Relaxed point defects in SrLaInS4 (Pmc21)

Each is one defect in a periodic cell, named by the atoms that it adds and removes. Nearby atoms may have rearranged, and its site needn't be the most stable one. Unless it was free, the lattice is the bulk crystal's, which may come from another functional.

One S vacancy (In12La12S47Sr12, charge +2), loosely relaxed in r2SCAN+rVV10:
83
Lattice="0 0 11.5206 12.1044 0 0 0 14.5412 0" pbc="T T T"
S 4.037 13.908 0.127
S 8.071 13.903 0.147
S 12.101 13.909 0.128
In 8.07 9.291 0.638
In 4.04 9.324 0.679
In 12.096 9.327 0.682
S 4.047 4.968 0.813
S 12.092 4.968 0.812
S 8.069 4.99 0.867
La 4.034 2.159 1.225
La 12.102 2.16 1.223
La 8.07 2.193 1.28
S 2.014 11.018 1.542
S 6.04 11.005 1.554
S 10.093 11.005 1.558
La 2.016 5.938 2.531
La 6.05 5.911 2.726
La 10.09 5.911 2.724
S 2.017 0.946 2.852
S 6.039 0.921 2.869
S 10.1 0.92 2.871
S 8.071 8.037 2.904
S 0.035 8.005 2.967
S 3.998 8.004 2.965
Sr 4.04 13.194 3.037
Sr 12.098 13.194 3.037
Sr 8.068 13.162 3.052
S 8.066 3.814 4.137
S 0.115 4.101 4.106
S 3.914 4.11 4.107
Sr 2.017 9.595 4.395
Sr 6.046 9.441 4.482
Sr 10.094 9.441 4.485
S 6.043 12.268 5.031
S 10.096 12.269 5.026
S 2.016 12.361 5.018
In 2.016 2.128 5.121
In 6.126 1.946 5.188
In 10.014 1.953 5.186
S 6.068 6.648 5.615
S 10.077 6.645 5.61
S 8.07 0.549 5.946
S 0.014 0.723 5.913
S 4.018 0.723 5.912
In 8.071 5.252 6.39
In 4.275 5.034 6.481
In 11.87 5.032 6.481
S 0.087 9.518 6.622
S 3.949 9.521 6.621
S 8.07 9.528 6.635
La 8.076 12.319 7.048
La 4.033 12.36 7.011
La 12.099 12.359 7.011
S 2.019 3.726 7.195
S 6.119 3.464 7.326
S 10.023 3.465 7.327
S 0.047 6.526 8.54
S 3.983 6.527 8.541
La 6.046 8.651 8.505
La 10.094 8.654 8.509
La 2.019 8.776 8.647
S 2.015 13.623 8.606
S 6.049 13.595 8.631
S 10.092 13.599 8.635
S 8.072 6.529 8.653
Sr 4.056 1.301 8.845
Sr 12.083 1.303 8.847
Sr 8.069 1.283 8.874
S 8.073 10.64 9.87
S 0 10.658 9.878
S 4.036 10.661 9.878
Sr 2.016 5.094 10.153
Sr 6.049 5.111 10.204
Sr 10.09 5.109 10.205
S 2.018 2.278 10.733
S 6.062 2.277 10.783
S 10.074 2.276 10.782
In 2.016 12.52 10.923
In 6.063 12.49 10.947
In 10.077 12.486 10.947
S 2.018 7.856 11.429
S 6.023 7.882 11.38
S 10.119 7.88 11.385

One S vacancy (In12La12S47Sr12, charge -2), relaxed in r2SCAN+rVV10:
83
Lattice="0 0 11.5206 12.1044 0 0 0 14.5412 0" pbc="T T T"
S 4.026 13.928 0.097
S 8.063 13.92 0.105
S 12.102 13.961 0.083
In 0.018 9.346 0.626
In 8.089 9.317 0.606
In 4.074 9.353 0.626
S 4.035 5.043 0.711
S 8.116 5.007 0.749
S 0.053 5.029 0.792
La 4.008 2.227 1.239
La 8.064 2.219 1.29
La 12.097 2.219 1.286
S 6.069 11.031 1.517
S 2.027 11.073 1.53
S 10.121 11.052 1.525
La 6.103 5.941 2.566
La 2.069 5.89 2.668
La 10.128 5.898 2.693
S 10.052 0.836 2.803
S 6.033 0.882 2.787
S 2.016 0.988 2.846
S 0.049 8.045 2.867
S 4.057 8.052 2.857
S 8.11 8.08 2.86
Sr 0.008 13.227 3.006
Sr 8.054 13.169 2.989
Sr 3.993 13.269 3.047
S 11.727 3.769 3.838
S 4.293 3.961 3.789
S 7.963 3.864 4.012
Sr 6.08 9.446 4.425
Sr 2.051 9.387 4.489
Sr 10.13 9.383 4.492
S 6.051 12.24 4.945
S 1.991 12.241 4.963
S 10.073 12.235 4.951
In 5.976 2.058 5.105
In 10.036 2.065 5.127
In 1.987 2.295 5.334
S 2.117 6.492 5.491
S 6.208 6.688 5.498
S 10.272 6.585 5.568
S 7.995 0.644 5.843
S 4.092 0.521 5.869
S 11.973 0.636 5.966
In 4.215 5.347 6.176
In 8.223 5.33 6.281
In 0.147 4.859 6.601
S 0.039 9.602 6.624
S 4.074 9.574 6.602
S 8.084 9.588 6.608
La 4.028 12.403 6.945
La 8.062 12.393 6.93
La 12.087 12.425 6.955
S 5.633 3.53 7.283
S 9.556 3.451 7.374
S 4.034 6.57 8.549
La 2.03 8.726 8.538
La 6.068 8.683 8.498
La 10.114 8.686 8.513
S 8.074 6.584 8.599
S 2.011 13.619 8.592
S 6.058 13.579 8.599
S 10.05 13.587 8.616
S 0.026 6.761 8.743
Sr 4.082 1.273 8.794
Sr 8.051 1.301 8.825
Sr 12.038 1.273 8.866
S 0.024 10.712 9.864
S 4.077 10.686 9.852
S 8.077 10.657 9.851
Sr 6.057 5.084 10.078
Sr 10.125 5.107 10.102
Sr 2.005 5.223 10.163
S 2.023 2.382 10.586
S 6.063 2.28 10.757
S 10.072 2.287 10.781
In 2.002 12.523 10.914
In 6.047 12.512 10.915
In 10.086 12.512 10.929
S 6.068 7.88 11.344
S 10.107 7.911 11.363
S 2.065 7.952 11.38

One S vacancy (In12La12S47Sr12, charge +1, atomic moments summing to 0.5 μB), loosely relaxed in r2SCAN+rVV10:
83
Lattice="0 0 11.5206 12.1044 0 0 0 14.5412 0" pbc="T T T"
S 4.039 13.909 0.14
S 12.1 13.921 0.143
S 8.065 13.904 0.155
In 8.061 9.302 0.64
In 4.033 9.334 0.693
In 12.093 9.329 0.686
S 4.027 4.975 0.833
S 12.082 5.006 0.791
S 8.058 4.997 0.858
La 4.021 2.165 1.244
La 0 2.196 1.266
La 8.066 2.191 1.269
S 2.009 11.03 1.555
S 6.034 11.016 1.552
S 10.092 11.023 1.555
La 1.98 5.878 2.609
La 6.033 5.902 2.733
La 10.079 5.893 2.723
S 2.024 0.902 2.846
S 6.042 0.903 2.854
S 10.083 0.905 2.866
S 8.046 8.033 2.889
S 0.023 7.997 2.961
S 3.978 7.988 2.972
Sr 4.039 13.184 3.05
Sr 8.071 13.159 3.058
Sr 12.096 13.196 3.051
S 0.081 3.895 3.947
S 8.029 3.812 4.102
S 3.896 4.046 4.109
Sr 2.002 9.542 4.432
Sr 6.033 9.416 4.496
Sr 10.072 9.431 4.48
S 2.016 12.318 5.031
S 6.052 12.253 5.04
S 10.092 12.259 5.043
In 2.011 2.096 5.118
In 6.129 1.936 5.175
In 10.075 1.99 5.174
S 10.028 6.67 5.542
S 6.042 6.612 5.614
S 0.02 0.664 5.908
S 4.041 0.672 5.885
S 8.108 0.588 5.952
In 12.086 5.257 6.34
In 8.096 5.246 6.373
In 4.248 4.989 6.502
S 0.057 9.517 6.633
S 3.952 9.518 6.635
S 8.054 9.538 6.648
La -0.001 12.361 7.027
La 4.035 12.363 7.021
La 8.074 12.334 7.059
S 10.164 3.56 7.24
S 6.151 3.453 7.317
S 2.129 3.568 7.278
S 3.973 6.52 8.545
La 6.036 8.653 8.517
La 10.09 8.651 8.528
S 8.054 6.526 8.647
S 0.027 6.593 8.639
S 2.017 13.634 8.615
S 6.05 13.623 8.624
S 10.093 13.626 8.632
La 2.002 8.765 8.656
Sr 4.036 1.342 8.816
Sr -0.001 1.352 8.819
Sr 8.078 1.318 8.863
S 4.042 10.678 9.878
S 8.064 10.659 9.869
S 12.093 10.679 9.883
Sr 2.002 5.1 10.167
Sr 6.034 5.113 10.21
Sr 10.086 5.113 10.182
S 2.014 2.278 10.769
S 6.048 2.282 10.783
S 10.081 2.286 10.779
In 2.013 12.539 10.937
In 6.056 12.504 10.936
In 10.083 12.514 10.946
S 2.025 7.881 11.44
S 6.014 7.889 11.38
S 10.096 7.893 11.395

One S vacancy (In12La12S47Sr12, charge -1, atomic moments summing to 0.6 μB), loosely relaxed in r2SCAN+rVV10:
83
Lattice="0 0 11.5206 12.1044 0 0 0 14.5412 0" pbc="T T T"
S 4.016 13.945 0.1
S 8.052 13.922 0.102
S 12.101 13.948 0.078
In 8.093 9.317 0.6
In 0.02 9.352 0.62
In 4.082 9.359 0.617
S 4.055 5.035 0.742
S 0.064 5.032 0.792
S 8.112 5.005 0.773
La 4 2.231 1.256
La 8.06 2.212 1.3
La 12.081 2.219 1.28
S 6.061 11.041 1.516
S 10.118 11.045 1.517
S 2.03 11.068 1.523
La 2.078 5.935 2.648
La 6.104 5.937 2.605
La 10.132 5.923 2.665
S 10.048 0.823 2.807
S 6.013 0.893 2.813
S 1.993 0.99 2.884
S 0.053 8.059 2.861
S 4.07 8.065 2.856
S 8.106 8.082 2.856
Sr 3.981 13.249 3.035
Sr 8.041 13.164 2.989
Sr 12.1 13.198 2.994
S 11.697 3.77 3.814
S 4.188 3.975 3.869
S 7.946 3.865 4.044
Sr 6.085 9.468 4.43
Sr 2.058 9.411 4.477
Sr 10.131 9.395 4.478
S 10.069 12.242 4.959
S 1.983 12.254 4.976
S 6.024 12.278 4.968
In 10.02 2.049 5.109
In 5.949 2.078 5.12
In 1.892 2.206 5.304
S 2.13 6.53 5.496
S 6.245 6.705 5.512
S 10.303 6.581 5.552
S 3.99 0.609 5.887
S 7.976 0.661 5.856
S 11.979 0.625 5.959
In 4.253 5.389 6.198
In 8.263 5.309 6.293
In 0.184 4.904 6.426
S 0.046 9.574 6.616
S 4.075 9.572 6.609
S 8.102 9.581 6.611
La 8.061 12.392 6.943
La 4.011 12.398 6.962
La 12.08 12.389 6.969
S 5.67 3.541 7.297
S 9.726 3.46 7.351
La 10.129 8.648 8.496
La 2.036 8.69 8.517
La 6.083 8.681 8.5
S 0.046 6.625 8.645
S 4.049 6.558 8.556
S 8.089 6.553 8.593
S 1.999 13.62 8.592
S 6.054 13.596 8.592
S 10.047 13.594 8.611
Sr 4.085 1.273 8.83
Sr 8.053 1.334 8.811
Sr 12.028 1.254 8.882
S 0.027 10.69 9.844
S 4.074 10.686 9.84
S 8.086 10.654 9.849
Sr 6.067 5.088 10.106
Sr 10.132 5.105 10.126
Sr 2.032 5.22 10.191
S 2.014 2.38 10.605
S 6.06 2.281 10.779
S 10.06 2.29 10.785
In 2.008 12.516 10.906
In 6.037 12.521 10.913
In 10.074 12.512 10.923
S 6.075 7.885 11.34
S 10.122 7.903 11.349
S 2.067 7.947 11.373

One Sr vacancy (In12La12S48Sr11, charge -2), loosely relaxed in r2SCAN+rVV10:
83
Lattice="0 0 11.5206 12.1044 0 0 0 14.5412 0" pbc="T T T"
S 0.002 13.916 0.124
S 4.039 13.922 0.127
S 8.065 13.923 0.129
In -0.001 9.308 0.591
In 4.015 9.324 0.606
In 8.088 9.324 0.603
S 0.002 4.891 0.909
S 4.042 4.993 0.866
S 8.058 4.997 0.867
La 4.042 2.191 1.313
La 8.068 2.194 1.311
La 12.1 2.02 1.38
S 2.117 10.944 1.454
S 9.984 10.946 1.454
S 6.05 11.021 1.518
La 2.018 5.885 2.75
La 10.088 5.883 2.744
La 6.05 5.921 2.755
S 6.057 0.881 2.885
S 2.078 0.97 2.935
S 10.026 0.963 2.937
S 4.023 8.025 2.885
S 8.082 8.024 2.882
S 12.103 8.022 2.851
Sr 3.945 13.173 3.026
Sr 8.158 13.167 3.026
S 0.005 3.922 4.129
S 4.091 3.927 4.085
S 8.028 3.924 4.088
Sr 1.995 9.486 4.428
Sr 6.054 9.456 4.426
Sr 10.108 9.49 4.429
S 2.086 12.28 5.029
S 6.049 12.278 4.999
S 10.019 12.285 5.029
In 2.025 2.01 5.22
In 6.048 2.041 5.182
In 10.067 2.019 5.215
S 2.017 6.673 5.594
S 6.057 6.676 5.627
S 10.089 6.676 5.591
S 4.055 0.651 5.955
S 8.045 0.654 5.957
S 12.098 0.75 6.05
In -0.001 5.237 6.389
In 4.036 5.238 6.4
In 8.074 5.238 6.404
S 4.04 9.514 6.582
S 8.065 9.512 6.584
S 0 9.585 6.616
La 0 12.458 6.817
La 4.035 12.321 7.032
La 8.07 12.32 7.027
S 6.057 3.546 7.314
S 2.068 3.552 7.307
S 10.048 3.554 7.312
La 6.05 8.625 8.464
La 2.021 8.658 8.483
La 10.086 8.66 8.483
S 12.103 6.506 8.639
S 2.016 13.59 8.621
S 10.086 13.587 8.626
S 6.054 13.655 8.632
S 4.017 6.503 8.662
S 8.085 6.508 8.663
Sr 4.022 1.34 8.849
Sr 8.08 1.343 8.85
Sr 0 1.246 8.975
S 4.078 10.641 9.77
S 8.017 10.637 9.768
S 0.005 10.618 9.859
Sr 2.002 5.082 10.239
Sr 6.051 5.119 10.226
Sr 10.101 5.081 10.241
S 2.027 2.267 10.836
S 6.052 2.296 10.793
S 10.078 2.265 10.831
In 6.052 12.502 10.921
In 1.995 12.531 10.956
In 10.112 12.536 10.963
S 2.017 7.85 11.325
S 10.09 7.85 11.324
S 6.054 7.91 11.36

One La vacancy (In12La11S48Sr12, charge -3), loosely relaxed in r2SCAN+rVV10:
83
Lattice="0 0 11.5206 12.1044 0 0 0 14.5412 0" pbc="T T T"
S 2.019 7.891 0.045
S 8.066 13.864 0.12
S 4.033 13.989 0.166
S 12.102 13.988 0.165
In 0.02 9.352 0.662
In 4.016 9.353 0.663
In 8.07 9.361 0.67
S 4.046 5.016 0.82
S 12.092 5.017 0.82
S 8.068 4.974 0.854
La 0.004 2.206 1.259
La 4.025 2.206 1.259
La 8.071 2.152 1.266
S 2.016 11.115 1.542
S 6.077 11.046 1.655
S 10.053 11.046 1.656
La 2.016 6.044 2.583
La 6.043 5.946 2.695
La 10.095 5.944 2.695
S 6.043 0.841 2.799
S 10.097 0.839 2.802
S 2.016 0.87 2.832
S 8.07 8.047 2.907
S 4.041 8.11 2.962
S 12.094 8.109 2.961
Sr 0.004 13.12 3.054
Sr 4.029 13.122 3.056
Sr 8.068 13.132 3.051
S 4.108 3.789 4.036
S 8.063 3.823 4.017
S 12.019 3.793 4.036
Sr 6.075 9.465 4.531
Sr 10.063 9.47 4.53
Sr 2.015 9.259 4.857
S 2.017 12.174 5.042
In 2.023 1.987 5.13
In 6.043 2.008 5.092
In 10.098 2.007 5.093
S 6.067 12.301 5.062
S 10.071 12.306 5.059
S 2.017 6.42 5.442
S 6.083 6.585 5.515
S 10.054 6.588 5.517
S 8.07 0.613 5.834
S 0.002 0.589 5.87
S 4.037 0.585 5.87
In 4.068 5.193 6.373
In 8.069 5.196 6.369
In 12.069 5.194 6.371
S 8.068 9.539 6.716
S 4.172 9.587 6.693
S 11.965 9.589 6.696
La 0.004 12.316 7.074
La 4.027 12.313 7.076
La 8.072 12.357 7.066
S 2.02 3.429 7.249
S 6.087 3.452 7.255
S 10.052 3.452 7.255
S 4.135 6.411 8.563
S 12.001 6.411 8.562
S 8.068 6.504 8.62
La 5.951 8.63 8.571
La 10.185 8.632 8.57
S 2.016 13.676 8.644
S 6.056 13.701 8.599
S 10.083 13.704 8.601
Sr 8.069 1.396 8.743
Sr 0.005 1.411 8.775
Sr 4.028 1.409 8.774
S 8.069 10.667 9.91
S 4.216 10.83 9.998
S 11.923 10.831 10
Sr 2.016 5.333 10.115
Sr 6.07 5.101 10.202
Sr 10.067 5.102 10.203
S 2.016 2.413 10.746
S 6.063 2.279 10.772
S 10.074 2.28 10.77
In 6.006 12.486 10.929
In 10.127 12.484 10.927
In 2.016 12.566 10.951
S 6.047 7.885 11.445
S 10.097 7.886 11.445

One In vacancy (In11La12S48Sr12, charge -3), relaxed in r2SCAN+rVV10:
83
Lattice="0 0 11.5206 12.1044 0 0 0 14.5412 0" pbc="T T T"
S 8.061 13.885 0.125
S 0.002 13.995 0.125
S 4.016 13.999 0.126
In 8.072 9.3 0.594
In 0.064 9.409 0.643
In 3.97 9.41 0.645
S 4.036 4.946 0.876
S 12.101 4.947 0.877
S 8.069 4.984 0.864
La 4.045 2.083 1.264
La 12.091 2.082 1.26
La 8.067 2.162 1.27
S 6.068 11.037 1.56
S 10.065 11.039 1.561
S 2.015 10.888 1.721
La 2.015 5.888 2.737
La 6.051 5.916 2.724
La 10.087 5.915 2.724
S 2.016 0.892 2.918
S 6.066 0.876 2.889
S 10.071 0.876 2.889
S 4.043 7.997 2.893
S 12.091 7.994 2.895
S 8.069 8.053 2.9
Sr 0.044 13.062 2.898
Sr 3.992 13.063 2.899
Sr 8.068 13.131 3.025
S 4.052 3.881 4.099
S 8.066 3.876 4.066
S 12.078 3.882 4.097
Sr 2.015 9.448 4.443
Sr 6.033 9.44 4.475
Sr 10.105 9.441 4.477
S 2.016 12.292 5.004
S 6.027 12.277 5.011
S 10.112 12.278 5.003
In 2.019 1.991 5.22
In 6.06 2.048 5.164
In 10.085 2.046 5.166
S 2.015 6.632 5.572
S 6.062 6.642 5.596
S 10.078 6.643 5.598
S 8.072 0.647 5.917
S 4.072 0.69 5.966
S 12.071 0.688 5.972
In 0.006 5.222 6.392
In 4.026 5.226 6.393
In 8.07 5.215 6.41
S 8.067 9.542 6.613
S 0.021 9.572 6.634
S 4.013 9.577 6.633
La 8.076 12.353 6.999
La 0.046 12.408 7.056
La 3.982 12.412 7.056
S 2.022 3.542 7.31
S 6.082 3.542 7.303
S 10.062 3.54 7.304
La 6.038 8.677 8.539
La 10.1 8.681 8.538
S 2.013 13.633 8.545
S 0.015 6.528 8.639
S 4.014 6.527 8.642
La 2.019 8.754 8.584
S 6.09 13.632 8.606
S 10.05 13.637 8.609
S 8.07 6.521 8.663
Sr 8.066 1.384 8.806
Sr 0.033 1.234 8.932
Sr 3.998 1.232 8.926
S 4.185 10.585 9.833
S 8.073 10.59 9.823
S 11.964 10.579 9.832
Sr 2.014 5.123 10.229
Sr 6.039 5.135 10.234
Sr 10.099 5.132 10.235
S 2.017 2.325 10.799
S 6.08 2.321 10.774
S 10.051 2.319 10.773
In 5.926 12.596 10.966
In 10.191 12.591 10.965
S 2.019 7.876 11.373
S 6.027 7.878 11.431
S 10.118 7.876 11.43

One In vacancy (In11La12S48Sr12, charge -2, atomic moments summing to 0.6 μB), relaxed in r2SCAN+rVV10:
83
Lattice="0 0 11.5206 12.1044 0 0 0 14.5412 0" pbc="T T T"
S 8.06 13.887 0.116
S 0.005 13.995 0.089
S 4.056 13.997 0.063
In 8.071 9.308 0.603
In 0.055 9.415 0.647
In 3.977 9.413 0.65
S 0.001 4.957 0.88
S 4.031 4.974 0.873
S 8.065 4.989 0.875
La 4.03 2.141 1.281
La 12.087 2.101 1.268
La 8.066 2.162 1.292
S 6.058 11.048 1.551
S 10.068 11.045 1.556
S 2.02 10.92 1.724
La 2.014 5.908 2.74
La 6.049 5.922 2.731
La 10.086 5.916 2.727
S 6.036 0.848 2.869
S 2.017 0.878 2.899
S 10.082 0.854 2.888
S 4.041 8.007 2.895
S 12.091 8.007 2.891
S 8.069 8.054 2.898
Sr 0.046 13.061 2.9
Sr 3.984 13.062 2.914
Sr 8.07 13.126 3.02
S 8.057 3.85 4.072
S 4.054 3.855 4.083
S 12.075 3.854 4.094
Sr 2.013 9.457 4.447
Sr 6.036 9.427 4.481
Sr 10.101 9.432 4.479
S 6.028 12.264 5.013
S 10.121 12.267 5.015
S 2.016 12.308 5.062
In 2.019 1.987 5.203
In 6.047 2.037 5.159
In 10.092 2.03 5.168
S 2.014 6.626 5.574
S 6.056 6.625 5.601
S 10.078 6.627 5.595
S 8.066 0.64 5.903
S 4.054 0.656 5.96
S 12.094 0.658 5.984
In 0.004 5.214 6.393
In 4.022 5.216 6.394
In 8.068 5.201 6.41
S 8.068 9.55 6.62
S 0.017 9.556 6.634
S 4.013 9.557 6.632
La 8.079 12.361 7
La 0.018 12.372 7.084
La 4.022 12.374 7.071
S 2.022 3.527 7.305
S 6.068 3.526 7.307
S 10.069 3.526 7.305
La 6.043 8.668 8.533
La 10.093 8.671 8.535
S 0.011 6.523 8.639
S 4.015 6.522 8.641
La 2.016 8.727 8.575
S 2.036 13.679 8.639
S 6.088 13.658 8.59
S 10.053 13.656 8.602
S 8.068 6.511 8.659
Sr 8.066 1.394 8.807
Sr 0.001 1.288 8.929
Sr 4.037 1.314 8.895
S 4.182 10.608 9.813
S 8.067 10.622 9.837
S 11.96 10.6 9.813
Sr 2.012 5.128 10.232
Sr 6.042 5.138 10.239
Sr 10.095 5.137 10.243
S 2.023 2.32 10.802
S 6.075 2.322 10.8
S 10.043 2.324 10.792
In 5.982 12.532 10.91
In 10.18 12.581 10.948
S 2.017 7.899 11.376
S 6.024 7.895 11.42
S 10.117 7.894 11.42

One interstitial S atom (In12La12S49Sr12, charge -2), loosely relaxed in r2SCAN+rVV10:
85
Lattice="0 0 11.5206 12.1044 0 0 0 14.5412 0" pbc="T T T"
S 0.025 13.925 0.094
S 8.041 13.924 0.094
S 4.034 13.964 0.11
In 4.034 9.34 0.563
In 0.03 9.361 0.555
In 8.038 9.361 0.557
S 0.083 5.061 0.822
S 4.034 5.051 0.805
S 7.987 5.06 0.819
La 4.032 2.238 1.385
La 8.132 2.227 1.485
La 12.044 2.225 1.487
S 10.086 11.011 1.46
S 2.047 11.054 1.477
S 6.023 11.054 1.48
La 10.086 6.153 2.422
La 2.065 5.925 2.722
La 6.005 5.927 2.721
S 10.089 0.433 2.766
S 4.033 8.119 2.842
S 0.061 8.162 2.828
S 8.008 8.163 2.83
S 2.04 0.78 2.884
S 6.03 0.782 2.884
Sr 0.047 13.014 2.958
Sr 8.021 13.018 2.96
Sr 4.035 13.127 2.998
S 10.087 3.509 3.098
S 4.033 4.053 3.937
S 0.73 3.809 4.188
S 7.336 3.81 4.186
Sr 2.038 9.439 4.482
Sr 6.029 9.441 4.481
Sr 10.087 9.405 4.46
In 10.085 1.826 5.028
S 10.089 12.216 5.025
S 2.033 12.251 5.035
S 6.036 12.253 5.036
In 2.026 1.971 5.23
In 6.041 1.971 5.229
S 10.085 6.535 5.378
S 2.036 6.71 5.672
S 6.032 6.71 5.672
S 8.072 0.621 5.97
S 12.096 0.623 5.972
S 4.034 0.663 5.969
In 0.006 5.17 6.297
In 8.059 5.167 6.298
In 4.033 5.172 6.37
S 8.092 9.543 6.592
S 12.079 9.543 6.592
S 4.032 9.587 6.624
La 8.077 12.362 7.022
La 12.1 12.364 7.025
La 4.036 12.379 7.054
S 10.088 3.497 7.15
S 2.092 3.509 7.441
S 5.974 3.512 7.441
La 2.007 8.583 8.424
La 6.058 8.584 8.423
La 10.085 8.636 8.479
S 4.033 6.531 8.64
S 8.108 6.478 8.578
S 12.062 6.479 8.577
S 2.011 13.688 8.586
S 6.062 13.687 8.583
S 10.087 13.657 8.609
Sr 0.008 1.386 8.906
Sr 4.035 1.43 8.919
Sr 8.062 1.388 8.905
S 4.038 10.742 9.807
S 8.083 10.658 9.779
S 12.093 10.653 9.775
Sr 2.024 5.074 10.184
Sr 6.042 5.076 10.185
Sr 10.087 5.072 10.201
S 10.088 2.289 10.837
S 2.002 2.286 10.904
S 6.069 2.286 10.906
In 2.049 12.569 10.889
In 6.019 12.564 10.887
In 10.084 12.583 10.925
S 2.028 7.935 11.279
S 6.043 7.937 11.278
S 10.088 7.911 11.314

One interstitial S atom (In12La12S49Sr12, charge -1, atomic moments summing to 0.7 μB), loosely relaxed in r2SCAN+rVV10:
85
Lattice="0 0 11.5206 12.1044 0 0 0 14.5412 0" pbc="T T T"
S 0.021 13.938 0.095
S 8.04 13.935 0.092
S 4.032 13.96 0.106
In 4.034 9.344 0.563
In 0.028 9.369 0.553
In 8.042 9.367 0.556
S 0.045 5.045 0.827
S 4.035 5.028 0.809
S 8.023 5.043 0.826
La 4.032 2.21 1.361
La 8.139 2.216 1.455
La 12.034 2.217 1.458
S 10.085 11.023 1.461
S 2.04 11.056 1.474
S 6.03 11.054 1.476
La 10.085 6.182 2.453
La 2.059 5.962 2.676
La 6.012 5.964 2.679
S 10.086 0.476 2.795
S 4.033 8.124 2.843
S 0.053 8.17 2.831
S 8.017 8.17 2.835
S 2.027 0.784 2.867
S 6.042 0.786 2.867
Sr 0.039 13.014 2.956
Sr 8.027 13.015 2.957
Sr 4.035 13.123 2.996
S 10.082 3.568 3.383
S 4.037 3.948 4.005
S 0.623 3.828 4.066
S 7.447 3.826 4.068
Sr 2.038 9.438 4.49
Sr 6.03 9.437 4.488
Sr 10.088 9.426 4.477
S 2.029 12.249 5.029
S 6.038 12.248 5.03
S 10.086 12.238 5.034
In 10.086 1.71 5.144
In 2.047 2.008 5.171
In 6.018 2.008 5.172
S 10.087 6.56 5.422
S 2.026 6.676 5.618
S 6.043 6.676 5.619
S 0.044 0.614 5.981
S 8.022 0.616 5.981
S 4.032 0.666 5.953
In 0.004 5.181 6.32
In 8.064 5.181 6.322
In 4.033 5.193 6.371
S 8.081 9.538 6.601
S 12.091 9.537 6.602
S 4.034 9.571 6.631
La 0 12.353 7.03
La 4.034 12.379 7.038
La 8.07 12.353 7.029
S 10.09 3.502 7.174
S 2.065 3.52 7.37
S 6.012 3.523 7.369
La 2.01 8.598 8.452
La 6.059 8.6 8.453
La 10.086 8.643 8.481
S 4.033 6.519 8.633
S 8.102 6.494 8.589
S 12.07 6.494 8.588
S 2.016 13.677 8.591
S 6.054 13.676 8.589
S 10.087 13.658 8.605
Sr 0.009 1.37 8.908
Sr 4.034 1.409 8.9
Sr 8.058 1.37 8.909
S 0.004 10.657 9.781
S 4.04 10.712 9.809
S 8.072 10.662 9.785
Sr 2.011 5.077 10.18
Sr 6.056 5.079 10.18
Sr 10.086 5.075 10.189
S 10.087 2.288 10.843
S 1.992 2.288 10.892
S 6.075 2.288 10.893
In 2.039 12.564 10.889
In 6.02 12.557 10.887
In 10.083 12.596 10.928
S 2.027 7.916 11.306
S 6.046 7.915 11.307
S 10.089 7.916 11.322

One interstitial Sr atom (In12La12S48Sr13, charge +2), loosely relaxed in r2SCAN+rVV10:
85
Lattice="0 0 11.5206 12.1044 0 0 0 14.5412 0" pbc="T T T"
S 8.057 13.971 0.034
S 0.012 13.966 0.062
S 4.041 13.96 0.157
In 4.008 9.324 0.627
In 0.008 9.357 0.644
In 8.021 9.372 0.645
S 8.028 5.069 0.723
S 3.992 5.026 0.802
S 12.089 5.034 0.819
La 4.033 2.213 1.335
La 8.017 2.251 1.315
La 0.045 2.221 1.36
S 2.01 11.05 1.526
S 6.045 11.061 1.536
S 10.076 11.067 1.492
La 10.019 6.062 2.454
La 5.991 6.031 2.568
La 1.996 5.977 2.664
Sr 0.084 12.981 2.821
Sr 8.011 13.002 2.803
S 2.022 0.798 2.867
S 6.078 0.814 2.857
S 10.081 0.787 2.89
S 3.986 8.139 2.893
S 8.031 8.128 2.901
S 12.072 8.098 2.899
Sr 4.048 13.158 3.031
S 7.687 3.961 3.765
S 0.348 3.86 3.945
S 4.055 3.883 4.04
Sr 1.988 9.456 4.524
Sr 6.009 9.538 4.463
Sr 10.06 9.249 4.605
In 2.115 2.167 5.043
In 6.006 2.211 5.003
S 10.09 12.158 5.007
S 1.983 12.287 5.008
S 6.139 12.35 5.02
In 10.142 0.03 5.246
Sr 9.983 3.104 5.158
S 10.011 6.221 5.436
S 5.854 6.785 5.486
S 1.96 6.669 5.594
S 4.086 0.764 5.908
S 0.17 0.654 6.112
S 8.04 0.784 6.112
In 3.986 5.273 6.394
In 7.775 5.619 6.441
In 0.147 5.264 6.663
S 8.055 9.539 6.655
S 12.052 9.545 6.666
S 4.02 9.682 6.663
La 4.049 12.498 6.936
La 0.121 12.315 7.145
La 7.979 12.317 7.147
S 6.266 3.656 7.217
S 2.23 3.569 7.321
S 10.659 3.594 7.807
La 2.035 8.727 8.55
S 10.093 13.632 8.532
S 4.022 6.595 8.634
La 5.999 8.739 8.559
S 2.082 13.652 8.64
S 6.029 13.69 8.621
S 8.064 6.658 8.693
S 12.092 6.726 8.741
La 10.073 8.795 8.653
Sr 4.023 1.403 8.857
Sr 0.016 1.319 9.007
Sr 8.106 1.366 8.984
S 0.001 10.721 9.861
S 4.039 10.715 9.92
S 8.029 10.719 9.857
Sr 6.017 5.123 10.15
Sr 1.985 5.114 10.175
Sr 10.097 5.112 10.192
S 6.024 2.325 10.81
S 2.037 2.312 10.857
In 2.063 12.554 10.938
In 6.008 12.553 10.914
In 10.092 12.576 10.912
S 10.083 2.269 10.956
S 1.99 7.917 11.382
S 6.037 7.913 11.39
S 10.059 7.935 11.428
